Relaxed structures from a DFT study of the reaction O-H* + SiMe3Cl → O-SiMe2Cl* + CH4 (first ligand exchange) on α-cristobalite SiO2(101) with 4.9 single silanols per nm²

They can include metastable forms and reference structures, such as a clean host or a free molecule. Learned potentials proposed many of the starting structures, and made any amorphous part.

A slab (C3ClH25O64Si33), relaxed in r2SCAN+rVV10 with the first 40 atoms held:
126
Lattice="12.8567 0 0 -2.0524 12.6918 0 0 0 27.5" pbc="T T F"
H 7.08 2.814 6
H 3.353 5.987 6
H -0.375 9.16 6
H 8.755 12.333 6
H 1.73 0.184 6.474
H 10.859 3.357 6.474
H 7.132 6.53 6.474
H 3.405 9.703 6.474
O 5.86 1.102 7.332
O 2.133 4.275 7.332
O 11.262 7.448 7.332
O 7.535 10.621 7.332
Si 6.589 2.542 7.355
Si 2.862 5.715 7.355
Si -0.866 8.888 7.355
Si 8.264 12.061 7.355
Si 2.254 0.295 7.843
O 9.267 0.518 7.773
Si 11.383 3.467 7.843
O 5.539 3.691 7.773
Si 7.656 6.64 7.843
O 1.812 6.864 7.773
Si 3.929 9.813 7.843
O 10.941 10.037 7.773
O 0 2.816 7.898
O 9.129 5.989 7.898
O 5.402 9.162 7.898
O 1.675 12.335 7.898
Si 5.232 0.017 8.345
O 2.383 1.84 8.29
Si 1.505 3.19 8.345
O 11.512 5.013 8.29
Si 10.634 6.363 8.345
O 7.785 8.186 8.29
Si 6.907 9.536 8.345
O 4.058 11.358 8.29
O 7.806 2.577 8.414
O 4.078 5.75 8.414
O 0.351 8.923 8.414
O 9.481 12.096 8.414
Si 9.105 1.723 8.851
O 10.409 2.674 8.866
Si 5.373 4.892 8.85
O 6.681 5.841 8.865
Si 1.652 8.066 8.852
O 2.953 9.023 8.862
Si 10.78 11.238 8.855
O -0.774 12.192 8.864
O 5.268 0.654 9.825
O 1.516 3.821 9.829
O 10.667 6.977 9.836
O 6.941 10.172 9.825
O 5.128 4.323 10.341
O 8.904 1.174 10.358
O 1.474 7.501 10.353
O 10.584 10.669 10.355
O 9.214 5.304 11.249
O 5.53 8.449 11.218
O 1.749 11.662 11.207
Si 4.592 0.383 11.259
O 0.09 2.146 11.263
Si 0.869 3.569 11.283
Si 10.019 6.713 11.287
Si 6.282 9.883 11.263
O 3.573 1.582 11.606
O -0.15 4.767 11.642
O 8.999 7.924 11.617
O 5.233 11.062 11.608
Si 9.374 1.342 11.897
Si 5.646 4.485 11.865
Si 1.954 7.706 11.887
Si 11.061 10.86 11.893
O 7.118 3.844 11.996
O 10.85 0.738 12.118
O 3.429 7.095 12.124
O -0.318 10.256 12.118
O 5.784 6.039 12.289
O 2.073 9.271 12.276
O -1.69 12.421 12.293
O 5.748 0.372 12.393
Si 12.394 1.113 12.389
O 9.462 2.889 12.37
O 2.045 3.577 12.392
Si 8.631 4.279 12.36
O 11.169 6.717 12.42
Si 4.981 7.436 12.369
O 7.44 9.914 12.392
Si 1.225 10.64 12.358
Si 5.014 12.197 12.742
O 8.335 0.505 12.817
Si 3.351 2.701 12.759
O 4.632 3.687 12.842
Si -0.336 5.898 12.797
O 0.902 6.936 12.83
Si 8.761 9.049 12.756
O 10.023 10.057 12.84
O 8.745 5.056 13.781
O 5.212 8.152 13.819
O 1.435 11.36 13.81
O 12.539 1.79 13.861
H 0.576 1.884 14.214
O 3.025 1.968 14.174
H 6.115 8.1 14.162
O 8.412 8.327 14.173
H 2.325 11.285 14.18
O 4.705 11.479 14.175
H 3.277 1.041 14.253
O -0.437 5.236 14.266
H 8.776 7.444 14.308
H 4.982 10.558 14.259
H 7.378 2.326 14.423
H 12.038 4.357 14.355
H 9.025 4.56 14.567
H 10.087 0.517 14.845
C 7.186 2.175 15.485
H 6.501 1.326 15.574
H 7.007 12.163 15.827
C 9.699 0.358 15.851
H 6.674 3.059 15.871
Cl 9.99 3.505 16.242
H 10.545 0.159 16.511
Si 8.729 1.817 16.455
C 8.365 1.698 18.273
H 7.726 0.833 18.472
H 7.849 2.59 18.633
H 9.283 1.58 18.85

A slab (C3ClH25O64Si33), relaxed in r2SCAN+rVV10 with the first 40 atoms held:
126
Lattice="12.8567 0 0 -2.0524 12.6918 0 0 0 27.5" pbc="T T F"
H 7.08 2.814 6
H 3.353 5.987 6
H -0.375 9.16 6
H 8.755 12.333 6
H 1.73 0.184 6.474
H 10.859 3.357 6.474
H 7.132 6.53 6.474
H 3.405 9.703 6.474
O 5.86 1.102 7.332
O 2.133 4.275 7.332
O 11.262 7.448 7.332
O 7.535 10.621 7.332
Si 6.589 2.542 7.355
Si 2.862 5.715 7.355
Si -0.866 8.888 7.355
Si 8.264 12.061 7.355
Si 2.254 0.295 7.843
O 9.267 0.518 7.773
Si 11.383 3.467 7.843
O 5.539 3.691 7.773
Si 7.656 6.64 7.843
O 1.812 6.864 7.773
Si 3.929 9.813 7.843
O 10.941 10.037 7.773
O 0 2.816 7.898
O 9.129 5.989 7.898
O 5.402 9.162 7.898
O 1.675 12.335 7.898
Si 5.232 0.017 8.345
O 2.383 1.84 8.29
Si 1.505 3.19 8.345
O 11.512 5.013 8.29
Si 10.634 6.363 8.345
O 7.785 8.186 8.29
Si 6.907 9.536 8.345
O 4.058 11.358 8.29
O 7.806 2.577 8.414
O 4.078 5.75 8.414
O 0.351 8.923 8.414
O 9.481 12.096 8.414
Si 9.107 1.721 8.85
O 10.408 2.677 8.864
Si 5.377 4.891 8.852
O 6.679 5.848 8.864
Si 1.648 8.064 8.854
O 2.953 9.018 8.864
Si 10.781 11.238 8.854
O -0.774 12.194 8.864
O 5.257 0.661 9.82
O 1.534 3.832 9.823
O 10.662 7.016 9.818
O 6.895 10.161 9.835
O 5.19 4.303 10.345
O 1.436 7.492 10.35
O 8.928 1.153 10.353
O 10.592 10.675 10.357
O 0.071 2.169 11.228
O 9.17 5.375 11.211
O 1.768 11.674 11.238
Si 4.59 0.408 11.261
Si 0.859 3.585 11.26
Si 9.975 6.782 11.251
O 5.46 8.54 11.33
Si 6.251 9.951 11.3
O 3.556 1.606 11.589
O -0.164 4.79 11.589
O 8.972 7.998 11.586
O 5.25 11.176 11.638
Si 9.4 1.395 11.882
Si 5.652 4.525 11.882
Si 1.918 7.682 11.886
Si 11.069 10.885 11.892
O 7.131 3.925 12.141
O 3.382 7.049 12.099
O -0.313 10.282 12.132
O 10.862 0.779 12.162
O 9.523 2.966 12.237
O 5.765 6.089 12.244
O 2.045 9.245 12.273
O -1.676 12.451 12.274
O 5.749 0.451 12.386
Si 12.415 1.143 12.381
O 2.013 3.594 12.395
Si 8.672 4.333 12.352
O 11.128 6.77 12.386
Si 4.912 7.454 12.411
O 7.438 9.983 12.397
Si 1.239 10.637 12.375
Si 3.337 2.728 12.739
Si -0.407 5.906 12.738
O 8.337 0.646 12.845
O 4.605 3.727 12.825
O 0.861 6.903 12.837
Si 8.749 9.106 12.752
O 10.024 10.1 12.842
Si 5.034 12.309 12.775
O -0.204 1.846 13.835
O 8.913 5.027 13.814
O 1.471 11.332 13.834
O 5.02 8.031 13.916
H 9.84 5.053 14.096
O -0.776 5.164 14.144
H 0.702 1.804 14.171
O 3.008 1.991 14.156
H 5.88 8.325 14.236
O 8.433 8.37 14.165
H 2.346 11.202 14.221
O 4.773 11.58 14.193
H 3.334 1.09 14.265
H -0.432 4.273 14.274
H 8.689 7.446 14.253
H 6.77 2.215 14.411
H 9.807 1.559 14.975
H 5.083 11.977 15.021
H 6.836 3.804 15.159
C 6.711 2.739 15.366
H 10.037 3.194 15.601
H 5.709 2.592 15.775
C 9.733 2.18 15.869
H 10.447 1.797 16.601
Si 8.012 2.179 16.562
Cl 7.582 0.163 17.027
H 8.13 4.168 17.988
C 7.91 3.111 18.164
H 6.912 3.045 18.6
H 8.628 2.734 18.894

A slab (C3ClH25O64Si33), relaxed in r2SCAN+rVV10 with the first 40 atoms held:
126
Lattice="12.8567 0 0 -2.0524 12.6918 0 0 0 27.5" pbc="T T F"
H 7.08 2.814 6
H 3.353 5.987 6
H -0.375 9.16 6
H 8.755 12.333 6
H 1.73 0.184 6.474
H 10.859 3.357 6.474
H 7.132 6.53 6.474
H 3.405 9.703 6.474
O 5.86 1.102 7.332
O 2.133 4.275 7.332
O 11.262 7.448 7.332
O 7.535 10.621 7.332
Si 6.589 2.542 7.355
Si 2.862 5.715 7.355
Si -0.866 8.888 7.355
Si 8.264 12.061 7.355
Si 2.254 0.295 7.843
O 9.267 0.518 7.773
Si 11.383 3.467 7.843
O 5.539 3.691 7.773
Si 7.656 6.64 7.843
O 1.812 6.864 7.773
Si 3.929 9.813 7.843
O 10.941 10.037 7.773
O 0 2.816 7.898
O 9.129 5.989 7.898
O 5.402 9.162 7.898
O 1.675 12.335 7.898
Si 5.232 0.017 8.345
O 2.383 1.84 8.29
Si 1.505 3.19 8.345
O 11.512 5.013 8.29
Si 10.634 6.363 8.345
O 7.785 8.186 8.29
Si 6.907 9.536 8.345
O 4.058 11.358 8.29
O 7.806 2.577 8.414
O 4.078 5.75 8.414
O 0.351 8.923 8.414
O 9.481 12.096 8.414
Si 9.105 1.72 8.854
O 10.408 2.674 8.864
Si 5.378 4.893 8.856
O 6.681 5.847 8.863
Si 1.65 8.066 8.854
O 2.953 9.02 8.864
Si 10.779 11.238 8.853
O -0.774 12.193 8.864
O 5.253 0.652 9.827
O 1.52 3.825 9.826
O 10.651 7.002 9.824
O 6.935 10.173 9.824
O 8.908 1.155 10.356
O 5.184 4.337 10.362
O 1.453 7.503 10.356
O 10.579 10.671 10.352
O 0.06 2.16 11.243
O 9.193 5.328 11.231
O 5.463 8.504 11.225
O 1.728 11.683 11.233
Si 4.573 0.405 11.264
Si 0.844 3.579 11.266
Si 9.971 6.75 11.259
Si 6.251 9.921 11.255
O 3.562 1.619 11.594
O -0.173 4.789 11.595
O 8.942 7.95 11.589
O 5.229 11.131 11.572
Si 9.368 1.358 11.897
Si 5.641 4.539 11.905
Si 1.913 7.707 11.897
Si 11.041 10.869 11.892
O 10.841 0.757 12.145
O 3.388 7.106 12.143
O -0.34 10.267 12.131
O 7.116 3.938 12.154
O 9.476 2.919 12.293
O 5.751 6.101 12.305
O 2.029 9.271 12.289
O -1.706 12.431 12.287
O 5.727 0.409 12.399
Si 12.389 1.128 12.388
O 2.003 3.6 12.393
Si 8.664 4.31 12.385
O 11.128 6.775 12.39
Si 4.932 7.489 12.381
O 7.401 9.939 12.393
Si 1.201 10.653 12.378
Si 3.324 2.734 12.748
Si -0.408 5.91 12.745
Si 8.722 9.068 12.743
Si 5.001 12.237 12.735
O 8.313 0.556 12.83
O 4.59 3.737 12.838
O 0.861 6.91 12.833
O 9.996 10.059 12.823
O -0.241 1.83 13.842
O 8.896 5.022 13.834
O 5.146 8.224 13.824
O 1.411 11.363 13.831
O 4.701 11.475 14.144
H 0.656 1.774 14.198
O 2.976 2 14.158
H 9.797 4.972 14.184
O -0.761 5.185 14.159
H 6.031 8.157 14.208
O 8.385 8.338 14.158
H 4.945 10.541 14.188
H 2.293 11.282 14.216
H 3.315 1.108 14.295
H -0.386 4.313 14.323
H 8.713 7.439 14.283
H 7.842 11.779 14.45
H 11.027 0.115 15.329
H 9.242 11.062 15.263
C 8.476 11.836 15.338
H 5.836 9.888 16.218
H 7.563 0.279 16.306
H 7.37 9.154 16.713
C 6.653 9.944 16.943
Si 7.472 11.616 16.885
C 8.296 0.299 17.115
H 8.791 1.272 17.107
H 6.23 9.748 17.93
H 7.764 0.2 18.062
Cl 8.807 11.689 18.482

A slab (C3ClH25O64Si33), relaxed in r2SCAN+rVV10 with the first 40 atoms held:
126
Lattice="12.8567 0 0 -2.0524 12.6918 0 0 0 27.5" pbc="T T F"
H 7.08 2.814 6
H 3.353 5.987 6
H -0.375 9.16 6
H 8.755 12.333 6
H 1.73 0.184 6.474
H 10.859 3.357 6.474
H 7.132 6.53 6.474
H 3.405 9.703 6.474
O 5.86 1.102 7.332
O 2.133 4.275 7.332
O 11.262 7.448 7.332
O 7.535 10.621 7.332
Si 6.589 2.542 7.355
Si 2.862 5.715 7.355
Si -0.866 8.888 7.355
Si 8.264 12.061 7.355
Si 2.254 0.294 7.843
O 9.266 0.518 7.774
Si 11.383 3.467 7.843
O 5.539 3.691 7.774
Si 7.656 6.64 7.843
O 1.812 6.864 7.774
Si 3.929 9.813 7.843
O 10.942 10.037 7.774
O 0 2.816 7.898
O 9.129 5.989 7.898
O 5.402 9.162 7.898
O 1.675 12.335 7.898
Si 5.232 0.017 8.345
O 2.383 1.84 8.29
Si 1.505 3.19 8.345
O 11.512 5.013 8.29
Si 10.634 6.363 8.345
O 7.785 8.186 8.29
Si 6.907 9.536 8.345
O 4.058 11.358 8.29
O 7.806 2.577 8.414
O 4.078 5.75 8.414
O 0.351 8.923 8.414
O 9.48 12.096 8.414
Si 9.105 1.722 8.851
O 10.409 2.673 8.865
Si 5.373 4.892 8.851
O 6.681 5.842 8.866
Si 1.652 8.066 8.852
O 2.954 9.022 8.863
Si 10.779 11.237 8.854
O -0.774 12.192 8.864
O 5.271 0.652 9.826
O 1.514 3.821 9.829
O 10.666 6.976 9.837
O 6.941 10.173 9.825
O 5.13 4.323 10.343
O 8.904 1.17 10.357
O 1.475 7.502 10.353
O 10.579 10.666 10.353
O 5.532 8.449 11.217
O 1.747 11.666 11.209
Si 4.595 0.384 11.261
O 0.09 2.148 11.266
Si 0.87 3.571 11.285
O 9.212 5.306 11.254
Si 10.019 6.714 11.289
Si 6.283 9.884 11.262
O 3.58 1.586 11.605
O -0.147 4.77 11.646
O 9 7.926 11.619
O 5.233 11.062 11.607
Si 9.377 1.339 11.894
Si 5.648 4.486 11.867
Si 1.957 7.709 11.886
Si 11.062 10.859 11.888
O 7.12 3.843 12.001
O 10.853 0.733 12.114
O 3.431 7.097 12.123
O -0.318 10.25 12.106
O 5.787 6.04 12.289
O 2.077 9.275 12.275
O -1.684 12.42 12.285
O 5.749 0.368 12.398
Si 12.397 1.11 12.388
O 9.466 2.887 12.364
O 2.048 3.579 12.391
Si 8.633 4.275 12.363
O 11.17 6.718 12.42
Si 4.983 7.438 12.368
O 7.44 9.916 12.391
Si 1.223 10.64 12.355
Si 5.019 12.194 12.744
O 8.338 0.504 12.815
Si 3.353 2.703 12.759
O 4.632 3.692 12.844
Si -0.334 5.902 12.799
O 0.904 6.941 12.83
Si 8.762 9.053 12.757
O 10.025 10.06 12.84
O 8.753 5.045 13.787
O 5.214 8.155 13.817
O 1.42 11.359 13.81
O 12.54 1.778 13.863
H 3.276 1.039 14.248
H 0.577 1.883 14.213
O 3.027 1.968 14.173
H 6.117 8.102 14.162
O 8.412 8.336 14.177
H 2.301 11.272 14.196
O 4.721 11.475 14.178
O -0.431 5.248 14.271
H 8.793 7.462 14.326
H 4.988 10.55 14.253
H 12.013 4.386 14.375
H 7.413 2.288 14.464
H 9.025 4.542 14.57
H 10.08 0.467 14.815
C 7.23 2.12 15.526
H 6.563 1.256 15.607
C 9.769 0.333 15.85
H 6.706 2.989 15.927
H 7.11 12.116 15.903
Cl 10.025 3.485 16.238
H 10.666 0.186 16.455
Si 8.792 1.778 16.472
C 8.462 1.654 18.295
H 7.845 0.776 18.505
H 7.933 2.534 18.664
H 9.391 1.554 18.858

A slab (C2ClH21O64Si33), relaxed in r2SCAN+rVV10 with the first 40 atoms held:
121
Lattice="12.8567 0 0 -2.0524 12.6918 0 0 0 27.5" pbc="T T F"
H 7.08 2.814 6
H 3.353 5.987 6
H -0.375 9.16 6
H 8.755 12.333 6
H 1.73 0.184 6.474
H 10.859 3.357 6.474
H 7.132 6.53 6.474
H 3.405 9.703 6.474
O 5.86 1.102 7.332
O 2.133 4.275 7.332
O 11.262 7.448 7.332
O 7.535 10.621 7.332
Si 6.589 2.542 7.355
Si 2.862 5.715 7.355
Si -0.866 8.888 7.355
Si 8.264 12.061 7.355
Si 2.254 0.295 7.843
O 9.267 0.518 7.773
Si 11.383 3.467 7.843
O 5.539 3.691 7.773
Si 7.656 6.64 7.843
O 1.812 6.864 7.773
Si 3.929 9.813 7.843
O 10.941 10.037 7.773
O 0 2.816 7.898
O 9.129 5.989 7.898
O 5.402 9.162 7.898
O 1.675 12.335 7.898
Si 5.232 0.017 8.345
O 2.383 1.84 8.29
Si 1.505 3.19 8.345
O 11.512 5.013 8.29
Si 10.634 6.363 8.345
O 7.785 8.186 8.29
Si 6.907 9.536 8.345
O 4.058 11.358 8.29
O 7.806 2.577 8.414
O 4.078 5.75 8.414
O 0.351 8.923 8.414
O 9.481 12.096 8.414
Si 10.775 11.238 8.847
Si 9.109 1.721 8.851
O 10.409 2.679 8.862
Si 5.378 4.891 8.853
O 6.68 5.847 8.863
Si 1.648 8.063 8.851
O 2.951 9.019 8.865
O -0.773 12.187 8.867
O 5.251 0.644 9.836
O 1.536 3.834 9.82
O 10.679 7.014 9.818
O 6.915 10.156 9.836
O 5.192 4.306 10.348
O 1.441 7.48 10.344
O 10.523 10.665 10.335
O 8.952 1.156 10.356
O 0.147 2.118 11.236
O 9.22 5.336 11.197
Si 4.622 0.398 11.3
Si 0.887 3.558 11.264
Si 10.007 6.749 11.253
O 5.488 8.529 11.326
Si 6.292 9.934 11.307
O 1.793 11.666 11.273
O -0.158 4.738 11.614
O 8.987 7.946 11.599
O 3.596 1.592 11.664
O 5.31 11.162 11.663
Si 11.067 10.828 11.846
Si 9.445 1.38 11.884
Si 5.692 4.52 11.875
Si 1.938 7.656 11.874
O -0.318 10.176 11.948
O 10.913 0.758 12.14
O 7.168 3.909 12.1
O 3.409 7.033 12.073
O 5.803 6.085 12.245
O 9.571 2.949 12.254
Si 8.707 4.308 12.345
O 2.048 9.217 12.283
Si 1.198 10.586 12.316
O -1.637 12.381 12.267
O 5.787 0.423 12.42
Si 12.47 1.089 12.377
O 2.054 3.603 12.381
O 11.165 6.747 12.384
Si 4.936 7.442 12.399
O 7.479 9.938 12.406
Si -0.38 5.875 12.747
O 8.383 0.635 12.838
Si 3.373 2.754 12.773
O 4.66 3.729 12.84
O 0.896 6.867 12.834
Si 8.783 9.055 12.765
O 10.067 10.041 12.844
Si 5.085 12.294 12.798
O -0.135 1.767 13.84
O 8.908 5.025 13.8
O 1.274 11.252 13.784
O 5.015 8.023 13.907
H 0.787 1.78 14.138
O 2.98 2.126 14.221
H 9.803 4.977 14.162
O -0.727 5.171 14.176
H 8.659 7.372 14.229
O 8.501 8.323 14.186
H 5.86 8.35 14.232
O 4.918 11.553 14.223
H -0.367 4.292 14.332
H 3.583 1.529 14.68
H 4.391 11.976 14.909
H 1.637 8.531 15.341
H 3.186 9.372 15.284
Si 1.299 10.94 15.382
H -1.039 10.295 15.612
C 2.197 9.378 15.748
H -0.855 12.039 15.813
C -0.411 11.072 16.058
Cl 2.412 12.541 16.186
H 2.311 9.222 16.822
H -0.433 10.947 17.141

A slab (C2ClH21O64Si33), relaxed in r2SCAN+rVV10 with the first 40 atoms held:
121
Lattice="12.8567 0 0 -2.0524 12.6918 0 0 0 27.5" pbc="T T F"
H 7.08 2.814 6
H 3.353 5.987 6
H -0.375 9.16 6
H 8.755 12.333 6
H 1.73 0.184 6.474
H 10.859 3.357 6.474
H 7.132 6.53 6.474
H 3.405 9.703 6.474
O 5.86 1.102 7.332
O 2.133 4.275 7.332
O 11.262 7.448 7.332
O 7.535 10.621 7.332
Si 6.589 2.542 7.355
Si 2.862 5.715 7.355
Si -0.866 8.888 7.355
Si 8.264 12.061 7.355
Si 2.254 0.295 7.843
O 9.267 0.518 7.773
Si 11.383 3.467 7.843
O 5.539 3.691 7.773
Si 7.656 6.64 7.843
O 1.812 6.864 7.773
Si 3.929 9.813 7.843
O 10.941 10.037 7.773
O 0 2.816 7.898
O 9.129 5.989 7.898
O 5.402 9.162 7.898
O 1.675 12.335 7.898
Si 5.232 0.017 8.345
O 2.383 1.84 8.29
Si 1.505 3.19 8.345
O 11.512 5.013 8.29
Si 10.634 6.363 8.345
O 7.785 8.186 8.29
Si 6.907 9.536 8.345
O 4.058 11.358 8.29
O 7.806 2.577 8.414
O 4.078 5.75 8.414
O 0.351 8.923 8.414
O 9.481 12.096 8.414
Si 9.106 1.72 8.851
O 10.408 2.676 8.863
Si 5.38 4.894 8.851
O 6.681 5.849 8.863
Si 1.65 8.065 8.853
O 2.952 9.021 8.864
Si 10.775 11.237 8.85
O -0.774 12.188 8.865
O 5.258 0.635 9.838
O 1.528 3.813 9.833
O 10.663 7.008 9.822
O 6.929 10.182 9.82
O 8.915 1.148 10.348
O 10.536 10.662 10.339
O 5.198 4.33 10.354
O 1.464 7.491 10.353
O 9.223 5.325 11.222
O 5.462 8.521 11.224
Si 4.603 0.406 11.293
O 0.089 2.14 11.264
Si 0.868 3.559 11.28
Si 9.993 6.749 11.26
Si 6.256 9.934 11.259
O 1.731 11.698 11.271
O 3.61 1.636 11.623
O -0.151 4.769 11.615
O 8.96 7.94 11.6
O 5.242 11.14 11.602
Si 9.4 1.351 11.88
Si 5.683 4.55 11.885
Si 1.931 7.699 11.89
Si 11.04 10.835 11.867
O -0.347 10.188 12.017
O 10.868 0.726 12.108
O 7.151 3.935 12.131
O 3.406 7.1 12.144
O 9.528 2.916 12.263
O 5.795 6.116 12.263
O 2.033 9.263 12.281
Si 1.17 10.627 12.345
O -1.671 12.393 12.268
O 5.753 0.4 12.431
Si 12.414 1.084 12.383
O 2.026 3.586 12.411
Si 8.702 4.296 12.369
O 11.153 6.766 12.389
Si 4.953 7.488 12.37
O 7.416 9.937 12.385
Si -0.385 5.902 12.749
Si 8.727 9.064 12.746
O 8.341 0.587 12.828
Si 3.373 2.764 12.763
O 4.631 3.776 12.837
O 0.885 6.903 12.836
O 10.007 10.048 12.831
Si 5.043 12.248 12.773
O 8.928 4.991 13.827
O 5.171 8.192 13.828
O 1.312 11.306 13.803
O -0.242 1.753 13.855
O 3.076 2.073 14.206
H 9.828 4.938 14.177
O -0.732 5.198 14.176
H 6.077 8.162 14.168
O 8.36 8.342 14.159
H 4.972 10.568 14.237
O 4.853 11.524 14.21
H 0.593 1.558 14.297
H 8.74 7.473 14.327
H -0.326 4.344 14.361
H 3.701 1.404 14.501
H 1.054 8.475 15.126
H 2.709 9.041 15.375
Si 1.138 10.921 15.388
C 1.67 9.179 15.688
Cl -0.886 11.088 15.8
H 3.069 12.283 16.023
H 3.602 0.457 16.384
C 2.047 12.176 16.394
H 1.595 8.923 16.747
H 2.095 11.86 17.438

A slab (C2ClH21O64Si33), relaxed in r2SCAN+rVV10 with the first 40 atoms held:
121
Lattice="12.8567 0 0 -2.0524 12.6918 0 0 0 27.5" pbc="T T F"
H 7.08 2.814 6
H 3.353 5.987 6
H -0.375 9.16 6
H 8.755 12.333 6
H 1.73 0.184 6.474
H 10.859 3.357 6.474
H 7.132 6.53 6.474
H 3.405 9.703 6.474
O 5.86 1.102 7.332
O 2.133 4.275 7.332
O 11.262 7.448 7.332
O 7.535 10.621 7.332
Si 6.589 2.542 7.355
Si 2.862 5.715 7.355
Si -0.866 8.888 7.355
Si 8.264 12.061 7.355
Si 2.254 0.295 7.843
O 9.267 0.518 7.773
Si 11.383 3.467 7.843
O 5.539 3.691 7.773
Si 7.656 6.64 7.843
O 1.812 6.864 7.773
Si 3.929 9.813 7.843
O 10.941 10.037 7.773
O 0 2.816 7.898
O 9.129 5.989 7.898
O 5.402 9.162 7.898
O 1.675 12.335 7.898
Si 5.232 0.017 8.345
O 2.383 1.84 8.29
Si 1.505 3.19 8.345
O 11.512 5.013 8.29
Si 10.634 6.363 8.345
O 7.785 8.186 8.29
Si 6.907 9.536 8.345
O 4.058 11.358 8.29
O 7.806 2.577 8.414
O 4.078 5.75 8.414
O 0.351 8.923 8.414
O 9.481 12.096 8.414
Si 10.775 11.238 8.846
Si 9.108 1.72 8.852
O 10.408 2.678 8.862
Si 5.379 4.892 8.851
O 6.68 5.848 8.863
Si 1.65 8.064 8.853
O 2.951 9.022 8.864
O -0.774 12.187 8.867
O 5.257 0.631 9.84
O 1.529 3.827 9.826
O 10.673 7.014 9.818
O 6.909 10.181 9.825
O 5.196 4.306 10.346
O 1.463 7.48 10.348
O 10.524 10.659 10.332
O 8.943 1.151 10.354
O 9.222 5.338 11.209
Si 4.615 0.405 11.301
O 0.126 2.132 11.254
Si 0.878 3.567 11.273
Si 10 6.756 11.254
O 5.471 8.532 11.264
Si 6.262 9.945 11.284
O 1.738 11.701 11.293
O 3.615 1.632 11.631
O -0.154 4.759 11.622
O 8.975 7.951 11.594
O 5.259 11.154 11.652
Si 11.048 10.829 11.849
Si 9.428 1.372 11.885
Si 5.694 4.535 11.87
Si 1.946 7.681 11.882
O -0.341 10.171 11.979
O 10.896 0.748 12.138
O 7.164 3.917 12.111
O 3.417 7.072 12.12
O 5.814 6.103 12.221
O 9.559 2.94 12.252
O 2.044 9.25 12.26
Si 1.172 10.603 12.333
O -1.65 12.384 12.259
O 5.763 0.399 12.436
Si 12.45 1.087 12.381
O 2.043 3.606 12.396
Si 8.707 4.305 12.354
O 11.16 6.769 12.384
Si 4.961 7.466 12.38
O 7.447 9.947 12.384
Si -0.381 5.903 12.748
Si 8.748 9.066 12.749
O 8.364 0.626 12.834
Si 3.38 2.772 12.756
O 4.649 3.767 12.838
O 0.894 6.896 12.833
O 10.031 10.053 12.839
Si 5.073 12.281 12.81
O 8.918 5.013 13.81
O 1.27 11.244 13.82
O -0.162 1.745 13.853
O 5.141 8.093 13.863
H 0.756 1.744 14.158
O 3.027 2.094 14.198
H 9.814 4.959 14.17
O -0.74 5.214 14.18
H 6.042 8.22 14.186
O 8.421 8.337 14.165
H 8.694 7.417 14.261
O 4.982 11.652 14.291
H -0.32 4.374 14.39
H 3.618 1.408 14.522
H 4.442 10.872 14.461
H -0.413 8.832 14.763
H -1.333 10.245 15.289
Si 1.087 10.684 15.354
C -0.437 9.651 15.488
Cl 2.729 9.481 15.743
H 2.392 0.142 16.289
H 2.108 12.664 16.388
H -0.528 9.215 16.485
C 1.156 12.137 16.492
H 1.076 11.818 17.533

A slab (C2ClH21O64Si33), relaxed in r2SCAN+rVV10 with the first 40 atoms held:
121
Lattice="12.8567 0 0 -2.0524 12.6918 0 0 0 27.5" pbc="T T F"
H 7.08 2.814 6
H 3.353 5.987 6
H -0.375 9.16 6
H 8.755 12.333 6
H 1.73 0.184 6.474
H 10.859 3.357 6.474
H 7.132 6.53 6.474
H 3.405 9.703 6.474
O 5.86 1.102 7.332
O 2.133 4.275 7.332
O 11.262 7.448 7.332
O 7.535 10.621 7.332
Si 6.589 2.542 7.355
Si 2.862 5.715 7.355
Si -0.866 8.888 7.355
Si 8.264 12.061 7.355
Si 2.254 0.294 7.843
O 9.266 0.518 7.774
Si 11.383 3.467 7.843
O 5.539 3.691 7.774
Si 7.656 6.64 7.843
O 1.812 6.864 7.774
Si 3.929 9.813 7.843
O 10.942 10.037 7.774
O 0 2.816 7.898
O 9.129 5.989 7.898
O 5.402 9.162 7.898
O 1.675 12.335 7.898
Si 5.232 0.017 8.345
O 2.383 1.84 8.29
Si 1.505 3.19 8.345
O 11.512 5.013 8.29
Si 10.634 6.363 8.345
O 7.785 8.186 8.29
Si 6.907 9.536 8.345
O 4.058 11.358 8.29
O 7.806 2.577 8.414
O 4.078 5.75 8.414
O 0.351 8.923 8.414
O 9.48 12.096 8.414
Si 10.774 11.237 8.847
Si 9.108 1.719 8.854
O 10.408 2.678 8.863
Si 5.378 4.893 8.855
O 6.681 5.847 8.864
Si 1.65 8.065 8.852
O 2.952 9.02 8.864
O -0.774 12.187 8.867
O 5.247 0.638 9.839
O 1.523 3.831 9.823
O 10.672 7.008 9.821
O 6.939 10.175 9.823
O 10.519 10.653 10.329
O 8.945 1.151 10.357
O 5.188 4.333 10.361
O 1.457 7.49 10.351
O 9.236 5.317 11.215
O 5.494 8.503 11.235
Si 4.619 0.394 11.307
O 0.134 2.127 11.259
Si 0.882 3.564 11.274
Si 10.005 6.74 11.259
Si 6.278 9.923 11.267
O 1.755 11.682 11.277
O -0.154 4.752 11.63
O 8.971 7.929 11.6
O 5.264 11.126 11.609
O 3.616 1.608 11.674
Si 11.051 10.819 11.844
Si 9.427 1.352 11.892
Si 5.685 4.535 11.891
Si 1.941 7.686 11.883
O -0.337 10.162 11.963
O 10.902 0.745 12.14
O 7.16 3.923 12.106
O 3.418 7.083 12.112
O 9.541 2.918 12.277
O 5.8 6.099 12.286
O 2.044 9.246 12.29
Si 1.172 10.605 12.331
O -1.65 12.373 12.254
O 5.787 0.385 12.423
Si 12.458 1.08 12.386
O 2.057 3.612 12.38
Si 8.705 4.293 12.362
O 11.164 6.76 12.388
Si 4.958 7.473 12.37
O 7.444 9.927 12.388
O 8.371 0.578 12.831
Si 3.373 2.762 12.785
Si -0.376 5.897 12.755
O 0.901 6.889 12.835
Si 8.751 9.05 12.75
O 10.037 10.033 12.834
Si 5.075 12.236 12.782
O 4.653 3.748 12.856
O 8.911 5.007 13.816
O 5.134 8.181 13.831
O 1.249 11.271 13.794
O -0.148 1.727 13.859
H 0.775 1.76 14.152
O 2.961 2.14 14.226
H 9.796 4.924 14.196
O -0.726 5.22 14.194
H 6.029 8.17 14.198
O 8.419 8.324 14.168
H 4.881 10.551 14.223
O 4.923 11.513 14.219
H 8.718 7.413 14.274
H -0.27 4.407 14.432
H 3.533 1.525 14.705
H -1.298 10.266 15.285
H 1.395 8.568 15.378
Si 1.041 10.988 15.39
H -1.191 12.017 15.48
H 2.926 9.42 15.599
C -0.757 11.067 15.798
C 1.871 9.415 15.88
Cl 1.999 12.573 16.336
H -0.927 10.959 16.871
H 1.805 9.251 16.957
